Relaxed surfaces of Fe13Ge2 (P-1)

Miller indices refer to the conventional cell with roughly a = 4.7 Å, b = 6.4 Å, c = 6.5 Å, alpha = 66.9°, beta = 81.8°, gamma = 82.2°. A slab's termination, or an adsorbate's site, needn't be the most stable one. Unless it was free, the lattice is the bulk crystal's, which may come from another functional.

A (010) slab (26 Fe and 4 Ge atoms, net moment 69.6 μB), relaxed in r2SCAN:
30
Lattice="4.7163 0 0 -0.9632 6.4489 0 0 0 24.7404" pbc="T T F"
Ge -0.465 3.329 7.121
Fe 3.067 1.136 7.151
Fe 0.726 5.583 7.165
Fe 0.796 1.41 8.208
Fe 1.97 3.596 8.169
Fe 3.253 5.718 8.249
Fe 3.341 1.87 9.404
Fe -0.101 4.006 9.441
Fe 1.134 6.159 9.463
Fe 4.644 0.096 10.6
Fe 1.186 2.231 10.607
Fe 2.497 4.368 10.574
Fe 2.519 0.477 11.797
Fe 3.702 2.594 11.757
Ge 0.328 4.704 11.76
Fe 2.818 5.112 12.943
Ge 0.294 0.885 12.98
Fe 1.635 2.995 12.984
Fe 4.152 3.358 14.134
Fe 0.693 5.493 14.141
Fe 2.84 1.221 14.166
Fe 0.722 1.583 15.299
Fe 1.996 3.719 15.336
Fe 3.24 5.879 15.277
Fe -0.174 4.179 16.533
Fe 1.121 6.32 16.492
Fe 3.367 1.993 16.571
Fe 4.611 0.006 17.575
Ge 1.086 2.26 17.62
Fe 2.27 4.453 17.59

A (1-21) slab (78 Fe and 12 Ge atoms, net moment 206.7 μB), relaxed in r2SCAN:
90
Lattice="7.4615 0 0 3.0661 11.7031 0 0 0 24.4879" pbc="T T F"
Ge 5.598 8.263 6.883
Fe 4.081 5.973 7.03
Ge 9.59 10.548 6.985
Fe 0.723 1.172 7.118
Fe 2.357 3.484 7.071
Fe 7.327 3.507 7.145
Fe 6.591 5.882 7.133
Fe 3.209 1.14 7.165
Fe 5.669 1.219 7.168
Fe 4.865 3.561 7.202
Fe 1.596 5.88 7.213
Fe 8.136 8.199 7.176
Fe 3.122 8.255 7.164
Fe 7.092 10.519 7.167
Fe 4.656 10.561 7.227
Fe 1.603 2.369 9.09
Ge 3.199 4.75 9.08
Fe 5.736 4.725 9.141
Fe 8.172 4.652 9.137
Fe 10.486 11.688 9.129
Fe 2.447 0.016 9.206
Fe 4.079 2.347 9.154
Fe 6.56 2.341 9.186
Fe 4.825 7.028 9.151
Fe 2.396 7.094 9.175
Fe 3.954 9.356 9.212
Fe 6.417 9.36 9.187
Fe 8.901 9.36 9.198
Fe 8 11.673 9.151
Ge 7.351 6.997 9.271
Ge 0.797 1.197 11.141
Fe 5.764 1.113 11.199
Fe 3.338 1.172 11.217
Fe 2.426 3.495 11.186
Fe 7.461 3.542 11.217
Fe 1.579 5.846 11.187
Fe 4.06 5.871 11.217
Fe 5.669 8.16 11.223
Fe 8.166 8.197 11.236
Fe 4.789 10.508 11.236
Fe 7.265 10.528 11.25
Fe 9.781 10.559 11.176
Ge 4.968 3.456 11.253
Fe 6.529 5.807 11.266
Fe 3.183 8.207 11.269
Fe 6.673 2.312 13.238
Fe 3.294 4.633 13.219
Fe 7.409 7.033 13.222
Ge 8.97 9.384 13.235
Fe 5.108 0.024 13.289
Fe 1.687 2.332 13.252
Fe 4.157 2.282 13.312
Fe 5.772 4.644 13.252
Fe 8.269 4.68 13.265
Fe 2.417 6.969 13.271
Fe 4.898 6.994 13.301
Fe 4.051 9.346 13.302
Fe 6.477 9.299 13.27
Ge 5.68 11.643 13.347
Fe 3.139 11.668 13.271
Ge 6.588 5.843 15.217
Fe 0.964 1.121 15.282
Fe 5.939 1.167 15.336
Fe 2.523 3.484 15.276
Fe 5.038 3.48 15.29
Fe 7.521 3.48 15.301
Fe 4.08 5.747 15.313
Fe 1.652 5.812 15.337
Fe 8.202 8.115 15.347
Fe 7.378 10.499 15.302
Fe 9.859 10.494 15.334
Fe 3.452 1.152 15.359
Ge 3.278 8.09 15.408
Fe 5.766 8.188 15.351
Fe 4.874 10.471 15.398
Fe 1.821 2.28 17.261
Fe 6.847 2.322 17.321
Fe 3.355 4.585 17.324
Fe 5.803 4.641 17.312
Fe 4.881 6.961 17.274
Fe 6.611 9.334 17.343
Fe 9.074 9.279 17.286
Fe 8.269 11.622 17.32
Fe 3.268 11.7 17.323
Fe 7.347 6.958 17.355
Fe 4.12 9.357 17.417
Fe 5.754 11.668 17.369
Ge 4.348 2.292 17.503
Fe 2.395 6.867 17.458
Ge 8.34 4.577 17.605

A (023) slab (78 Fe and 12 Ge atoms, net moment 207 μB), relaxed in r2SCAN:
90
Lattice="4.7163 0 0 0.6211 18.5382 0 0 0 24.498" pbc="T T F"
Ge 0.432 2.44 6.905
Ge 1.213 7.378 6.986
Fe 1.605 9.865 7.149
Fe 4.569 13.484 7.094
Fe 2.51 14.806 7.064
Fe 0.743 18.448 7.148
Fe 2.668 1.178 7.169
Fe 2.995 3.689 7.199
Fe 0.852 4.892 7.185
Fe 3.399 6.093 7.182
Fe 3.742 8.62 7.165
Fe 4.158 11.027 7.178
Fe 2.047 12.316 7.207
Fe 5.035 15.978 7.194
Fe 2.934 17.265 7.205
Fe 4.662 6.688 9.139
Fe 2.554 7.967 9.131
Ge 1.164 14.168 9.133
Fe 3.919 1.779 9.181
Fe 1.754 3.006 9.166
Fe 4.311 4.219 9.174
Fe 2.139 5.489 9.195
Fe 0.367 9.157 9.158
Fe 2.926 10.428 9.193
Fe 0.775 11.641 9.155
Fe 3.374 12.901 9.155
Fe 3.699 15.376 9.167
Fe 1.61 16.603 9.178
Fe 4.214 17.832 9.191
Ge 1.4 0.512 9.293
Ge 1.249 7.315 11.139
Fe 2.741 1.165 11.24
Fe 0.535 2.337 11.231
Fe 3.089 3.611 11.246
Fe 0.909 4.798 11.229
Fe 3.488 6.059 11.214
Fe 3.789 8.546 11.208
Fe 1.675 9.753 11.218
Fe 4.284 10.977 11.211
Fe 4.619 13.473 11.227
Fe 2.502 14.73 11.238
Fe 5.048 15.924 11.213
Fe 2.894 17.208 11.245
Ge 2.111 12.193 11.262
Fe 0.696 18.382 11.26
Ge 1.4 0.513 13.236
Fe 3.436 12.862 13.238
Fe 3.943 1.729 13.287
Fe 1.835 2.953 13.28
Fe 4.438 4.159 13.29
Fe 4.739 6.647 13.284
Fe 2.601 7.908 13.269
Fe 0.422 9.094 13.252
Fe 2.975 10.368 13.267
Fe 0.769 11.54 13.258
Fe 1.238 14.036 13.253
Fe 3.801 15.32 13.285
Fe 1.63 16.514 13.26
Fe 4.229 17.771 13.271
Ge 2.262 5.391 13.359
Ge 2.111 12.194 15.205
Fe 2.735 1.065 15.343
Fe 0.585 2.278 15.305
Fe 3.144 3.548 15.34
Fe 1.372 7.216 15.303
Fe 3.916 8.486 15.324
Fe 1.757 9.7 15.332
Fe 4.308 10.926 15.317
Fe 4.634 13.412 15.307
Fe 2.522 14.64 15.32
Fe 5.149 15.867 15.331
Fe 0.758 18.343 15.343
Fe 0.957 4.739 15.367
Fe 3.565 6.017 15.359
Ge 2.968 17.076 15.365
Fe 1.464 0.389 17.291
Fe 4.069 1.678 17.32
Fe 1.906 2.84 17.349
Fe 4.485 4.085 17.333
Fe 4.828 6.612 17.316
Fe 2.659 7.814 17.313
Fe 0.516 9.016 17.299
Fe 0.843 11.528 17.329
Fe 3.389 12.796 17.35
Fe 1.198 13.978 17.293
Fe 3.813 15.266 17.304
Fe 1.621 16.438 17.434
Fe 4.279 17.76 17.404
Ge 2.298 5.328 17.512
Ge 3.079 10.266 17.593

A (11-2) slab (78 Fe and 12 Ge atoms, net moment 207.5 μB), relaxed in r2SCAN:
90
Lattice="7.4568 0 0 -3.2844 11.7845 0 0 0 24.4454" pbc="T T F"
Ge 1.343 0.339 6.858
Ge 1.163 6.643 6.954
Fe 4.218 1.076 7.148
Fe 4.968 3.45 7.091
Fe 0.423 4.258 7.088
Fe 3.922 7.363 7.126
Fe -0.507 1.985 7.2
Fe 2.257 2.654 7.204
Fe 3.082 4.987 7.182
Fe -1.604 5.799 7.181
Fe -0.773 8.204 7.19
Fe 2.002 9.022 7.165
Fe 4.752 9.698 7.15
Fe 0.054 10.544 7.197
Fe 2.865 11.335 7.162
Fe 2.828 0.658 9.14
Fe 5.584 1.456 9.145
Ge -1.042 3.881 9.111
Fe 2.541 6.941 9.127
Fe -2.123 7.702 9.103
Fe 0.913 2.237 9.162
Fe 3.687 3.033 9.168
Fe 1.716 4.584 9.174
Fe 4.454 5.409 9.161
Fe -0.173 6.207 9.178
Fe 0.676 8.516 9.158
Fe 3.426 9.304 9.166
Fe 1.476 10.87 9.158
Fe -3.228 11.686 9.166
Ge -1.314 10.042 9.263
Ge 3.957 7.341 11.143
Fe 1.514 0.184 11.199
Fe 4.261 1.004 11.207
Ge -0.463 1.728 11.24
Fe 2.3 2.558 11.19
Fe 5.052 3.384 11.212
Fe 0.396 4.16 11.219
Fe 3.125 4.922 11.206
Fe -1.527 5.707 11.182
Fe 1.232 6.527 11.209
Fe -0.733 8.077 11.191
Fe 2.016 8.9 11.211
Fe 0.132 10.434 11.215
Fe 2.899 11.187 11.153
Fe -2.659 9.667 11.275
Fe 2.847 0.599 13.247
Fe 0.945 2.134 13.231
Fe 3.736 2.9 13.17
Fe -0.939 3.668 13.234
Fe -0.155 6.04 13.236
Fe -2.048 7.646 13.239
Fe 0.681 8.408 13.226
Fe 3.482 9.184 13.233
Ge 1.54 10.839 13.206
Fe -3.184 11.563 13.238
Fe 5.635 1.38 13.293
Fe 1.81 4.491 13.254
Ge 4.577 5.227 13.302
Fe 2.604 6.86 13.263
Fe -1.223 10.009 13.256
Ge 2.391 2.526 15.182
Fe 1.534 0.125 15.305
Fe 4.304 0.882 15.279
Fe -0.399 1.697 15.288
Fe 5.107 3.264 15.28
Fe 0.401 4.052 15.288
Fe 3.2 4.866 15.342
Fe -1.465 5.626 15.318
Fe 1.25 6.361 15.268
Fe 4.079 7.159 15.284
Fe -0.639 7.984 15.272
Ge 2.119 8.686 15.334
Fe -2.61 9.534 15.277
Fe 0.164 10.331 15.283
Fe 2.95 11.111 15.301
Fe 1.023 2.024 17.249
Fe -1.18 9.913 17.241
Fe 1.584 10.583 17.245
Fe 5.668 1.233 17.283
Fe 3.782 2.869 17.295
Fe -0.925 3.546 17.28
Fe 1.85 4.363 17.255
Fe 4.611 5.204 17.319
Fe 2.681 6.769 17.265
Fe -2.006 7.581 17.264
Fe -3.141 11.492 17.297
Fe 0.653 8.31 17.358
Fe 3.566 9.118 17.354
Ge -0.086 5.924 17.491
Ge 3.018 0.445 17.587

A (131) slab (78 Fe and 12 Ge atoms, net moment 207.5 μB), relaxed in r2SCAN:
90
Lattice="7.4615 0 0 -1.3339 11.8395 0 0 0 24.3765" pbc="T T F"
Ge 4.295 2.452 7.046
Ge 1.1 11.695 7.004
Fe 6.758 2.238 7.058
Fe 1.74 2.295 7.116
Fe 0.992 4.666 7.099
Fe 2.787 7.123 7.086
Fe -0.487 9.408 7.14
Fe 3.663 11.803 7.135
Fe 5.985 4.662 7.185
Fe 3.441 4.766 7.175
Fe 0.294 7.065 7.209
Fe 5.268 7.05 7.156
Fe 2.031 9.417 7.175
Fe 4.48 9.433 7.186
Fe 6.09 11.756 7.154
Fe 0.942 1.07 9.113
Fe 3.409 1.123 9.141
Fe 5.892 1.148 9.119
Ge 0.101 3.411 9.135
Fe 2.647 3.477 9.112
Fe -0.614 5.867 9.148
Fe 4.398 5.851 9.098
Fe 6.108 8.245 9.143
Fe 0.361 10.602 9.146
Fe 2.85 10.612 9.14
Fe 5.086 3.505 9.189
Ge 1.927 5.939 9.156
Fe 3.622 8.218 9.167
Fe 1.121 8.284 9.166
Fe 5.334 10.596 9.181
Fe 1.79 2.298 11.134
Fe 2.034 9.394 11.141
Fe 4.277 2.298 11.193
Fe 6.768 2.295 11.179
Fe 6.022 4.616 11.174
Fe 1.032 4.659 11.192
Fe 3.507 4.678 11.156
Fe 0.292 7.02 11.176
Fe 2.715 7.046 11.224
Ge 5.205 6.971 11.152
Fe 4.46 9.418 11.191
Ge -0.458 9.468 11.192
Fe -1.277 11.826 11.177
Fe 1.234 11.76 11.182
Fe 3.717 11.783 11.157
Fe 0.987 1.095 13.152
Fe 3.409 1.122 13.2
Ge 5.958 1.171 13.225
Fe 0.195 3.464 13.22
Fe 2.67 3.482 13.184
Fe 5.141 3.525 13.202
Fe -0.576 5.844 13.184
Fe 1.912 5.844 13.243
Fe 4.395 5.847 13.197
Fe 1.134 8.221 13.195
Fe 3.644 8.155 13.199
Fe 6.113 8.198 13.219
Ge 2.826 10.513 13.184
Fe 0.333 10.588 13.235
Fe 5.369 10.564 13.186
Ge 1.775 2.203 15.22
Fe 4.316 2.275 15.228
Fe 6.077 4.637 15.188
Ge 3.601 4.731 15.242
Fe 0.292 7.019 15.235
Fe -0.483 9.37 15.236
Fe 2.007 9.38 15.23
Fe 4.495 9.385 15.196
Fe 1.246 11.697 15.211
Fe 3.721 11.736 15.233
Fe -1.254 11.763 15.209
Fe 6.766 2.291 15.279
Fe 1.054 4.665 15.264
Fe 5.271 6.993 15.258
Fe 2.759 7.072 15.264
Fe 3.408 1.077 17.168
Fe 5.896 1.092 17.22
Fe 0.261 3.376 17.201
Fe 5.178 3.48 17.191
Fe 3.739 8.226 17.223
Fe 6.167 8.178 17.241
Fe 5.349 10.548 17.19
Fe 0.337 10.565 17.201
Fe 2.855 10.574 17.236
Fe 0.915 1.018 17.291
Fe 2.71 3.476 17.278
Ge -0.593 5.69 17.331
Fe 1.962 5.847 17.26
Fe 4.405 5.904 17.318
Ge 1.268 8.287 17.373

A (011) slab (26 Fe and 4 Ge atoms, net moment 69.7 μB), relaxed in r2SCAN with the first 12 atoms held:
30
Lattice="4.7163 0 0 -0.114 7.1285 0 0 0 24.3962" pbc="T T F"
Fe 2.601 5.879 10.266
Fe 0.401 7.007 10.602
Fe 3.074 1.095 10.994
Fe 0.9 2.245 11.31
Fe 3.49 3.449 11.675
Ge 1.269 4.678 11.996
Fe 3.809 5.834 12.4
Fe 1.698 6.997 12.75
Fe 4.418 1.031 13.099
Ge 2.242 2.187 13.503
Fe 0.021 3.416 13.825
Fe 2.611 4.62 14.189
Fe 3.156 2.269 7.212
Fe 0.913 3.402 7.532
Fe 3.458 4.597 7.844
Ge 1.261 5.881 8.048
Fe 3.787 7.109 8.462
Fe 1.735 1.122 8.812
Fe 4.321 2.268 9.236
Fe 2.156 3.48 9.589
Fe -0.03 4.656 9.899
Fe 0.439 5.784 14.504
Fe 3.007 6.997 14.885
Fe 0.921 1.018 15.205
Fe 3.581 2.25 15.659
Fe 1.373 3.362 15.958
Fe 3.935 4.652 16.285
Fe 1.716 5.747 16.6
Fe 4.346 7.075 16.923
Ge 2.18 1.017 17.264

A (212) slab (78 Fe and 12 Ge atoms, net moment 207.8 μB), relaxed in r2SCAN:
90
Lattice="7.4615 0 0 1.7322 11.7848 0 0 0 24.4483" pbc="T T F"
Ge 7.329 3.449 6.862
Ge 1.604 8.159 6.987
Fe 1.417 1.128 7.133
Fe 6.546 8.05 7.075
Fe 4.831 10.576 7.079
Fe 3.913 1.125 7.161
Fe 6.39 1.056 7.191
Fe 4.805 3.428 7.18
Fe 2.359 3.508 7.15
Fe 3.18 5.837 7.168
Fe 5.645 5.757 7.163
Fe 8.143 5.805 7.203
Fe 4.109 8.2 7.215
Fe 7.322 10.483 7.173
Fe 2.372 10.562 7.228
Fe 3.063 2.238 9.109
Fe 1.44 4.64 9.117
Ge 5.704 9.312 9.105
Fe 3.982 11.672 9.14
Fe 6.462 11.677 9.14
Fe 0.623 2.267 9.158
Fe 3.946 4.586 9.175
Fe 6.436 4.601 9.16
Fe 4.8 6.939 9.167
Fe 2.318 6.965 9.183
Fe 7.268 6.979 9.169
Fe 3.161 9.331 9.161
Fe 8.184 9.324 9.163
Fe 8.948 11.704 9.19
Ge 5.563 2.23 9.299
Ge 2.261 3.424 11.13
Fe 7.218 10.488 11.142
Fe 1.377 1.027 11.196
Fe 3.857 1.071 11.189
Fe 7.176 3.399 11.194
Fe 8.043 5.73 11.202
Fe 3.065 5.768 11.199
Fe 5.558 5.781 11.23
Fe 1.395 8.078 11.163
Fe 6.429 8.111 11.235
Fe 2.271 10.448 11.214
Fe 4.745 10.504 11.195
Fe 6.374 1.012 11.272
Fe 4.743 3.444 11.251
Ge 3.89 8.097 11.278
Fe 5.44 2.149 13.198
Fe 3.809 4.581 13.177
Fe 2.183 6.929 13.235
Fe 5.487 9.266 13.214
Ge 8.025 9.28 13.17
Fe 3.872 11.647 13.247
Fe 6.357 11.596 13.219
Fe 8.85 11.61 13.249
Ge 0.46 2.169 13.318
Fe 3.007 2.194 13.254
Fe 6.326 4.521 13.259
Fe 1.345 4.565 13.253
Fe 4.697 6.89 13.306
Fe 7.17 6.873 13.254
Fe 3.059 9.299 13.285
Ge 4.62 3.363 15.15
Fe 1.281 0.953 15.331
Fe 3.747 0.992 15.288
Fe 6.237 1.007 15.273
Fe 2.098 3.326 15.29
Fe 7.12 3.355 15.339
Fe 2.968 5.674 15.259
Fe 5.453 5.701 15.309
Fe 7.933 5.705 15.308
Fe 1.293 8.046 15.288
Fe 3.731 8.054 15.286
Ge 6.211 8.066 15.343
Fe 2.135 10.412 15.266
Fe 4.647 10.399 15.279
Fe 7.115 10.439 15.281
Fe 2.081 6.816 17.221
Fe 7.807 9.178 17.233
Fe 3.772 11.572 17.245
Fe 0.363 2.084 17.298
Fe 5.378 2.165 17.268
Fe 1.304 4.465 17.315
Fe 3.793 4.537 17.257
Fe 6.27 4.468 17.287
Fe 4.593 6.895 17.275
Fe 8.735 11.54 17.281
Fe 6.27 11.621 17.285
Fe 7.084 6.802 17.369
Fe 5.369 9.327 17.373
Ge 2.85 9.219 17.461
Ge 2.854 2.143 17.587

A (100) slab (78 Fe and 12 Ge atoms, net moment 206.9 μB), relaxed in r2SCAN:
90
Lattice="6.432 0 0 -1.2924 11.9853 0 0 0 28.0875" pbc="T T F"
Fe 6.314 0.147 7.239
Ge 0.525 10.526 7.42
Ge 4.445 4.49 7.506
Fe -0.042 2.871 7.8
Fe 2.505 9.035 7.765
Fe 1.883 1.294 8.018
Fe 4.378 7.22 8.065
Fe 0.005 5.738 8.332
Fe 2.611 11.736 8.302
Fe 1.974 4.196 8.581
Fe 4.541 10.159 8.62
Fe 3.848 2.548 8.908
Fe 0 8.517 8.877
Fe 1.96 6.979 9.145
Fe 5.775 1.027 9.26
Fe 3.842 5.475 9.63
Fe -0.03 11.478 9.628
Fe 1.892 9.877 9.846
Fe 5.796 3.892 9.86
Fe 3.822 8.32 10.142
Fe 1.273 2.342 10.161
Fe 3.173 0.763 10.421
Fe -0.673 6.77 10.422
Fe 1.261 5.198 10.784
Fe 3.808 11.169 10.808
Fe 3.181 3.625 11.086
Fe -0.682 9.615 11.081
Ge 5.093 1.983 11.429
Ge 1.25 7.968 11.401
Fe 0.621 0.5 11.734
Fe 3.196 6.491 11.735
Ge 5.131 4.986 12.064
Ge 1.266 10.973 12.071
Fe 0.646 3.348 12.334
Fe 3.214 9.33 12.336
Fe 2.576 1.783 12.634
Fe 5.146 7.778 12.629
Fe 4.506 0.183 13.013
Fe 0.648 6.182 13.002
Fe 2.579 4.646 13.273
Fe 5.144 10.636 13.272
Fe 4.465 3.08 13.622
Fe 0.605 9.073 13.612
Fe -0.024 1.5 13.842
Fe 2.547 7.489 13.841
Fe 4.462 5.966 14.245
Fe 0.599 11.962 14.247
Fe -0.027 4.385 14.465
Fe 2.54 10.378 14.476
Fe 1.859 2.82 14.814
Fe 4.433 8.815 14.815
Fe 3.79 1.283 15.085
Fe -0.069 7.282 15.075
Fe 1.861 5.683 15.453
Fe 4.431 11.673 15.459
Fe 3.792 4.117 15.754
Fe -0.068 10.121 15.751
Ge 5.739 2.48 16.023
Ge 1.88 8.478 16.017
Fe 1.242 0.975 16.352
Fe 3.817 6.966 16.354
Ge 5.777 5.483 16.658
Ge 1.896 11.483 16.687
Fe 1.257 3.841 17.001
Fe 3.828 9.836 17.007
Fe 3.177 2.268 17.303
Fe -0.663 8.282 17.28
Fe 5.111 0.695 17.666
Fe 1.265 6.702 17.666
Fe 3.164 5.123 17.927
Fe -0.677 11.131 17.945
Fe 5.074 3.573 18.227
Fe 1.253 9.575 18.241
Fe 0.595 1.991 18.458
Fe 3.176 7.973 18.46
Fe 5.094 6.439 18.828
Fe 2.478 0.487 18.943
Fe 0.59 4.917 19.18
Fe 3.145 10.934 19.211
Fe 2.464 3.269 19.507
Fe 5.037 9.292 19.468
Fe 4.433 1.728 19.756
Fe 0.534 7.715 19.786
Fe 0.06 0.246 20.023
Fe 2.555 6.171 20.069
Fe 4.48 4.594 20.287
Fe 0.64 10.416 20.322
Ge -0.007 2.976 20.582
Ge 2.62 8.925 20.667
Fe 4.556 7.319 20.849

A (012) slab (52 Fe and 8 Ge atoms, net moment 138 μB), relaxed in r2SCAN:
60
Lattice="4.7163 0 0 0.7352 11.8887 0 0 0 26.6828" pbc="T T F"
Fe 3.662 2.034 7.195
Fe 1.249 0.959 7.426
Fe 4.149 11.599 7.592
Fe 1.622 10.463 7.76
Ge 1.24 8.018 7.959
Fe 3.746 9.213 7.952
Fe 3.404 6.738 8.369
Fe 0.894 5.629 8.571
Ge 0.533 3.195 8.724
Fe 3.013 4.332 8.758
Fe 2.601 1.869 9.247
Fe 4.754 0.673 9.444
Fe 2.932 11.334 9.683
Fe 5.091 10.087 9.84
Fe 2.565 8.904 10.01
Fe 4.679 7.648 10.208
Fe 2.163 6.472 10.473
Fe 4.329 5.217 10.641
Fe 1.777 4.018 10.853
Fe 3.938 2.818 11.093
Ge 1.379 1.544 11.413
Fe 3.553 0.343 11.57
Fe 1.674 11.021 11.78
Fe 3.793 9.832 11.965
Ge 1.253 8.602 12.093
Fe 3.499 7.38 12.37
Fe 0.916 6.135 12.581
Fe 3.099 4.969 12.791
Fe 0.538 3.711 12.998
Fe 2.732 2.55 13.202
Fe 4.76 1.256 13.481
Fe 2.237 0.096 13.685
Fe 5.128 10.726 13.892
Fe 2.594 9.56 14.101
Fe 4.728 8.315 14.313
Ge 2.258 7.093 14.59
Fe 4.434 5.864 14.718
Fe 1.837 4.674 14.903
Fe 3.939 3.463 15.113
Ge 1.397 2.262 15.27
Fe 3.554 0.989 15.59
Fe 1.734 11.677 15.83
Fe 3.898 10.479 16.042
Fe 1.347 9.223 16.209
Fe 3.548 8.048 16.475
Fe 0.946 6.792 16.673
Fe 3.136 5.608 16.843
Fe 0.578 4.361 17
Fe 2.738 3.134 17.239
Fe 0.175 1.938 17.436
Fe 5.214 11.363 17.925
Ge 2.243 0.612 17.958
Fe 2.617 10.066 18.112
Fe 4.823 8.957 18.314
Fe 4.481 6.483 18.731
Ge 2.271 7.677 18.724
Fe 1.889 5.232 18.923
Fe 4.078 4.096 19.091
Fe 1.527 2.847 19.257
Fe 3.83 1.772 19.488

A (110) slab (39 Fe and 6 Ge atoms, net moment 104.8 μB), relaxed in r2SCAN:
45
Lattice="6.5204 0 0 -1.8383 7.2267 0 0 0 25.3144" pbc="T T F"
Ge 2.058 6.946 7.186
Fe -0.45 5.68 7.443
Fe 3.417 4.56 7.668
Fe 0.679 3.156 7.904
Fe 4.56 1.961 8.113
Fe 1.915 0.712 8.351
Fe 4.111 6.707 8.571
Fe 1.415 5.344 8.875
Fe 5.284 4.126 9.074
Fe 2.634 2.861 9.259
Fe 0.011 1.602 9.613
Fe 3.918 0.307 9.838
Fe -0.525 6.283 10.145
Fe 3.359 5.02 10.383
Ge 0.769 3.795 10.675
Ge 4.512 2.501 10.874
Fe 1.982 1.258 11.119
Fe 4.022 7.207 11.371
Fe 1.425 5.981 11.669
Fe 5.29 4.701 11.92
Fe 2.655 3.408 12.211
Fe 0.031 2.113 12.408
Fe 3.928 0.876 12.657
Fe -0.533 6.867 12.907
Fe 3.364 5.572 13.104
Fe 0.729 4.278 13.394
Fe 4.593 2.998 13.646
Fe 1.996 1.772 13.943
Fe 5.875 0.494 14.195
Ge 1.506 6.478 14.441
Ge -1.271 5.184 14.639
Fe 2.659 3.96 14.932
Fe 0.023 2.697 15.17
Fe 3.939 1.445 15.477
Fe 1.325 0.151 15.701
Fe 3.385 6.118 16.055
Fe 0.734 4.853 16.24
Fe 4.603 3.635 16.44
Fe 1.907 2.272 16.744
Fe 5.941 1.041 16.964
Fe 1.458 7.018 17.202
Fe -1.181 5.823 17.41
Fe 2.601 4.419 17.647
Fe -0.052 3.3 17.871
Ge 3.96 2.034 18.129
